Relaxed point defects in Sr9Te6Bi2 (P-3m1)

Each is one defect in a periodic cell, named by the atoms that it adds and removes. Nearby atoms may have rearranged, and its site needn't be the most stable one. Unless it was free, the lattice is the bulk crystal's, which may come from another functional.

One Te vacancy (Bi14Sr63Te41), relaxed in r2SCAN+rVV10:
118
Lattice="9.8148 8.4999 0 -7.3611 -21.2498 0 2.4537 4.25 -31.3473" pbc="T T T"
Sr -2.452 -12.748 -31.327
Sr -0.002 -8.5 -31.327
Sr 2.453 -4.25 -31.33
Sr 4.907 -0.002 -31.326
Sr 2.455 4.25 -31.331
Sr 7.362 4.252 -31.33
Sr 9.815 8.499 -31.329
Te -2.454 -9.915 -29.5
Te 2.455 -9.916 -29.506
Te -0.001 -5.665 -29.502
Te 4.908 -5.668 -29.503
Te 2.452 -1.418 -29.502
Te 4.908 2.835 -29.503
Te 7.361 7.083 -29.501
Sr 0 -11.332 -27.634
Sr 2.454 -7.084 -27.635
Sr -0.003 -2.834 -27.63
Sr 4.907 -2.834 -27.634
Sr 2.453 1.416 -27.635
Sr 7.361 1.42 -27.63
Sr 4.909 5.666 -27.629
Te -4.908 -17.003 -25.808
Te -2.454 -12.749 -25.807
Te 0.002 -8.498 -25.809
Te 2.453 -4.252 -25.808
Te 4.906 0 -25.808
Te 7.36 4.251 -25.796
Te 9.812 8.503 -25.81
Sr -2.449 -9.917 -23.944
Sr 2.452 -9.916 -23.938
Sr 0.003 -5.671 -23.931
Sr 4.903 -5.671 -23.943
Sr 2.451 -1.412 -23.947
Sr 4.902 2.831 -23.93
Sr 7.362 7.092 -23.93
Te 0.002 -11.326 -22.104
Te 2.453 -7.083 -22.107
Te 0.023 -2.822 -22.115
Te 4.904 -2.835 -22.104
Te 2.45 1.41 -22.108
Te 7.356 1.389 -22.114
Te 4.889 5.684 -22.117
Sr 7.365 4.25 -20.329
Sr -4.938 -16.994 -20.247
Sr -2.47 -12.715 -20.238
Sr 0.004 -8.524 -20.229
Sr 2.478 -4.246 -20.231
Sr 4.89 -0.039 -20.233
Sr 9.84 8.519 -20.232
Bi 0.024 -5.676 -18.384
Bi 4.877 2.81 -18.417
Bi 7.353 7.123 -18.402
Bi -2.451 -9.85 -18.167
Bi 2.463 -9.912 -18.187
Bi 4.961 -5.703 -18.192
Bi 2.394 -1.457 -18.162
Sr -2.326 -15.67 -17.005
Sr 7.348 1.581 -16.959
Sr -0.008 -11.392 -16.903
Sr 2.417 -7.029 -16.915
Sr -0.157 -2.904 -16.946
Sr 4.913 -2.848 -16.907
Sr 2.525 1.43 -16.903
Sr -2.464 -9.857 -14.462
Sr 2.47 -9.891 -14.489
Sr 2.418 -1.465 -14.472
Sr 4.971 -5.714 -14.431
Sr -0.124 -5.605 -14.405
Sr 5.054 2.957 -14.379
Sr 7.294 6.91 -14.4
Bi 0.016 -11.382 -13.197
Bi 2.516 1.422 -13.193
Bi 2.421 -7.044 -13.105
Bi 4.914 -2.854 -13.076
Bi -0.001 -2.803 -12.982
Bi 7.361 1.385 -12.945
Bi -2.512 -15.556 -12.812
Sr -4.96 -17.13 -11.166
Sr -2.353 -12.644 -11.157
Sr 2.403 -4.214 -11.162
Sr 0.014 -8.528 -11.132
Sr 4.889 -0.012 -11.122
Sr 9.831 8.525 -11.148
Sr 7.377 4.24 -11.025
Te 0.004 -14.141 -9.22
Te -2.459 -9.922 -9.217
Te 2.449 -9.917 -9.231
Te 0.041 -5.687 -9.215
Te 2.464 -1.423 -9.234
Te 4.878 2.834 -9.213
Sr -2.36 -15.632 -7.359
Sr -0.004 -11.342 -7.382
Sr 0.016 -2.826 -7.401
Sr 2.448 1.411 -7.387
Sr 7.361 1.415 -7.399
Sr 2.363 -7.142 -7.336
Sr 4.906 -2.719 -7.345
Te -4.905 -16.968 -5.583
Te -2.486 -12.768 -5.58
Te 2.483 -4.264 -5.58
Te -0.02 -8.515 -5.518
Te 4.908 0.023 -5.518
Te 7.384 4.243 -5.533
Te 9.817 8.499 -5.535
Sr 0.002 -14.163 -3.683
Sr -2.463 -9.925 -3.669
Sr 2.459 -9.921 -3.678
Sr 0.01 -5.668 -3.674
Sr 4.907 -5.667 -3.684
Sr 2.449 -1.418 -3.678
Sr 4.908 2.847 -3.675
Te -2.453 -15.578 -1.851
Te -0.003 -11.336 -1.853
Te 2.457 -7.086 -1.85
Te 0.003 -2.836 -1.853
Te 2.456 1.422 -1.853
Te 7.362 1.418 -1.851
Te 4.903 -2.836 -1.848
